Relaxed structures: P-6m2 WC(11-20) on Fm-3m DyH2(111)

6 cells of WC(11-20) on 7 of DyH2(111), with [1-10-3] along [2-31]; the film is strained by −1.5% and −3.9% in the plane and +1.6% along its normal. The learned potential PET-MAD placed the film on the substrate, for up to three pairs of terminations. DFT then relaxed up to 6 Å on each side of the interface, with the rest of the substrate held and the rest of the film rigid, and the same atoms of each slab alone.

The interface (48 C, 28 Dy, 56 H and 48 W atoms), relaxed in r2SCAN+rVV10:
180
Lattice="-1.8273 9.4947 0 -7.309 -6.3298 0 0 0 35.84" pbc="T T F"
H -7.315 -4.216 6.635
H -5.488 -1.051 6.635
H -1.833 -1.051 6.635
H -7.315 2.114 6.635
H -3.661 2.114 6.635
H -5.488 5.279 6.635
H -1.833 5.279 6.635
Dy -5.489 -3.168 7.566
Dy -7.316 -0.003 7.566
Dy -3.662 -0.003 7.566
Dy -0.007 -0.003 7.566
Dy -5.489 3.161 7.566
Dy -1.835 3.162 7.566
Dy -3.662 6.326 7.566
H -7.321 -2.113 8.246
H -3.666 -2.113 8.246
H -5.493 1.052 8.246
H -1.839 1.052 8.246
H -7.321 4.217 8.246
H -3.666 4.217 8.246
H -1.839 7.382 8.246
H -5.49 -3.166 9.755
H -7.317 -0.001 9.755
H -3.663 -0.001 9.755
H -0.009 -0.001 9.755
H -5.49 3.164 9.755
H -1.836 3.164 9.755
H -3.663 6.329 9.755
Dy -7.316 -2.113 10.534
Dy -3.661 -2.113 10.534
Dy -5.489 1.052 10.534
Dy -1.834 1.052 10.534
Dy -7.316 4.216 10.534
Dy -3.661 4.216 10.534
Dy -1.834 7.381 10.534
H -7.317 -4.221 11.281
H -5.49 -1.056 11.281
H -1.835 -1.056 11.281
H -7.317 2.109 11.281
H -3.662 2.109 11.281
H -5.49 5.274 11.281
H -1.835 5.274 11.281
H -7.314 4.219 12.747
H -7.316 -2.124 12.793
H -3.661 -2.095 12.776
H -1.794 1.023 12.776
H -5.478 1.068 12.752
H -3.617 4.219 12.779
H -1.812 7.353 12.809
Dy -3.591 2.088 13.424
Dy -5.492 5.274 13.413
Dy -7.304 -4.257 13.545
Dy -1.784 -1.077 13.499
Dy -5.528 -1.025 13.465
Dy -7.329 2.125 13.5
Dy -1.776 5.256 13.574
H -5.421 3.161 14.067
H -5.489 -3.16 14.167
H -3.628 -0.044 14.165
H -7.325 0.029 14.346
H -3.632 6.308 14.323
H -1.828 9.49 14.324
H -1.803 3.145 14.367
H -5.491 1.014 15.508
H -3.526 1.99 15.636
H -5.505 5.198 15.636
H -5.643 -1.108 15.796
H -1.692 -1.025 15.751
H -7.463 2.151 15.801
H -7.385 -4.18 15.908
H -3.614 4.17 15.933
H -1.66 5.347 15.918
H -3.592 -2.133 15.98
Dy -5.471 3.074 16.224
Dy -5.367 -3.207 16.347
Dy -3.723 -0.028 16.358
Dy -3.748 6.181 16.62
Dy -2.029 3.076 16.827
Dy -7.225 -6.245 16.912
Dy -7.059 0.273 16.86
H -6.98 4.212 17.11
H -1.925 7.38 17.261
H -1.98 0.832 17.363
H -6.855 -1.821 17.797
C -6.627 2.112 18.806
C -4.749 -0.012 18.866
W -4.548 2.042 18.92
W -6.386 4.233 18.916
W -6.39 -3.224 19.049
C -2.843 -2.084 18.983
W -2.612 -0.036 18.998
C -1.138 3.117 19.041
C -2.917 5.261 18.953
W -2.61 7.367 19.018
C -6.627 -5.252 19.056
W -8.199 -1.148 19.075
W -4.472 -1.603 20.334
W -6.31 0.499 20.314
C -4.841 3.65 20.35
W -4.479 5.78 20.339
C -4.804 -3.72 20.402
C -6.621 -1.607 20.445
C -1.13 -0.578 20.45
C -8.446 0.478 20.44
C -3.003 1.538 20.403
W -0.843 1.55 20.422
W -8.117 2.627 20.363
W -2.695 3.645 20.369
C -4.822 -0.054 21.846
C -6.631 -5.326 21.89
W -6.313 -3.196 21.9
C -2.989 -2.163 21.859
W -8.149 -1.088 21.906
W -2.674 -0.039 21.891
C -6.64 2.055 21.853
W -4.503 2.07 21.874
C -1.169 3.117 21.89
W -6.315 4.186 21.879
C -2.997 5.221 21.868
W -2.669 7.347 21.906
W -4.495 -1.618 23.339
W -6.32 0.49 23.339
W -8.146 2.6 23.348
W -2.675 3.655 23.35
W -4.497 5.765 23.342
C -4.811 -3.739 23.357
C -6.638 -1.63 23.362
C -1.155 -0.576 23.364
C -8.462 0.479 23.364
C -2.992 1.533 23.356
W -0.844 1.545 23.355
C -4.816 3.642 23.351
C -6.644 -5.326 24.834
W -6.325 -3.204 24.834
C -2.99 -2.161 24.834
W -8.152 -1.094 24.834
C -4.817 -0.051 24.834
W -2.671 -0.039 24.834
C -6.644 2.059 24.834
W -4.498 2.071 24.834
C -1.162 3.114 24.834
W -6.325 4.181 24.834
C -2.99 5.224 24.834
W -2.671 7.346 24.834
C -4.814 -3.741 26.301
C -6.641 -1.631 26.301
W -4.497 -1.62 26.302
C -1.16 -0.577 26.301
C -8.469 0.479 26.301
W -6.324 0.49 26.302
C -2.987 1.534 26.301
W -0.842 1.545 26.302
W -8.151 2.6 26.302
C -4.814 3.643 26.301
W -2.669 3.655 26.302
W -4.497 5.765 26.302
C -6.64 -5.322 27.795
W -6.319 -3.196 27.807
C -2.986 -2.157 27.795
W -8.146 -1.086 27.807
C -4.813 -0.047 27.795
W -2.665 -0.031 27.807
C -6.64 2.062 27.795
W -4.492 2.079 27.807
C -1.159 3.117 27.795
W -6.319 4.188 27.807
C -2.986 5.227 27.795
W -2.665 7.353 27.807
C -4.737 -3.676 29.115
C -6.564 -1.566 29.115
C -1.083 -0.511 29.115
C -8.392 0.544 29.115
C -2.91 1.599 29.115
C -4.737 3.709 29.115
W -4.549 -1.663 29.185
W -6.377 0.447 29.185
W -0.895 1.502 29.185
W -8.204 2.557 29.185
W -2.722 3.612 29.185
W -4.549 5.722 29.185

The strained slab of P-6m2 WC(11-20) alone (48 C and 48 W atoms), relaxed in r2SCAN+rVV10:
96
Lattice="-1.8273 9.4947 0 -7.309 -6.3298 0 0 0 24" pbc="T T F"
C -6.536 -5.256 6.939
W -6.337 -3.235 6.91
C -2.881 -2.091 6.939
W -8.165 -1.125 6.91
W -2.683 -0.07 6.91
C -4.708 0.019 6.939
W -4.51 2.04 6.91
C -6.536 2.129 6.939
C -1.054 3.184 6.939
W -6.337 4.15 6.91
C -2.881 5.293 6.939
W -2.683 7.314 6.91
C -4.77 -3.73 8.314
C -6.597 -1.62 8.314
W -4.458 -1.609 8.304
C -1.115 -0.565 8.314
C -8.424 0.49 8.314
W -6.285 0.501 8.304
C -2.942 1.545 8.314
W -0.803 1.556 8.304
W -8.112 2.611 8.304
C -4.77 3.655 8.314
W -2.631 3.666 8.304
W -4.458 5.776 8.304
C -6.608 -5.319 9.791
W -6.289 -3.197 9.795
C -2.954 -2.154 9.791
W -8.117 -1.087 9.795
C -4.781 -0.044 9.791
W -2.635 -0.032 9.795
C -6.608 2.066 9.791
W -4.462 2.078 9.795
C -1.126 3.121 9.791
W -6.289 4.187 9.795
C -2.954 5.231 9.791
W -2.635 7.352 9.795
C -4.782 -3.739 11.269
C -6.609 -1.629 11.269
W -4.466 -1.618 11.261
C -1.127 -0.574 11.269
C -8.436 0.481 11.269
W -6.293 0.492 11.261
C -2.954 1.536 11.269
W -0.811 1.547 11.261
W -8.12 2.602 11.261
C -4.782 3.646 11.269
W -2.639 3.657 11.261
W -4.466 5.767 11.261
C -6.612 -5.323 12.742
W -6.293 -3.201 12.743
C -2.957 -2.158 12.742
W -8.12 -1.091 12.743
C -4.785 -0.048 12.742
W -2.639 -0.036 12.743
C -6.612 2.062 12.742
W -4.466 2.074 12.743
C -1.13 3.117 12.742
W -6.293 4.184 12.743
C -2.957 5.227 12.742
W -2.639 7.349 12.743
C -4.782 -3.738 14.21
C -6.609 -1.628 14.21
W -4.464 -1.617 14.211
C -1.127 -0.573 14.21
C -8.436 0.482 14.21
W -6.292 0.493 14.211
C -2.955 1.537 14.21
W -0.81 1.548 14.211
W -8.119 2.603 14.211
C -4.782 3.647 14.21
W -2.637 3.658 14.211
W -4.464 5.768 14.211
C -6.608 -5.319 15.704
W -6.287 -3.193 15.716
C -2.954 -2.154 15.704
W -8.114 -1.083 15.716
C -4.781 -0.044 15.704
W -2.632 -0.028 15.716
C -6.608 2.066 15.704
W -4.46 2.082 15.716
C -1.126 3.121 15.704
W -6.287 4.192 15.716
C -2.954 5.231 15.704
W -2.632 7.357 15.716
C -4.705 -3.672 17.024
C -6.532 -1.562 17.024
C -1.05 -0.508 17.024
C -8.36 0.547 17.024
C -2.878 1.602 17.024
C -4.705 3.712 17.024
W -4.517 -1.66 17.094
W -6.344 0.45 17.094
W -0.863 1.505 17.094
W -8.172 2.56 17.094
W -2.69 3.615 17.094
W -4.517 5.725 17.094
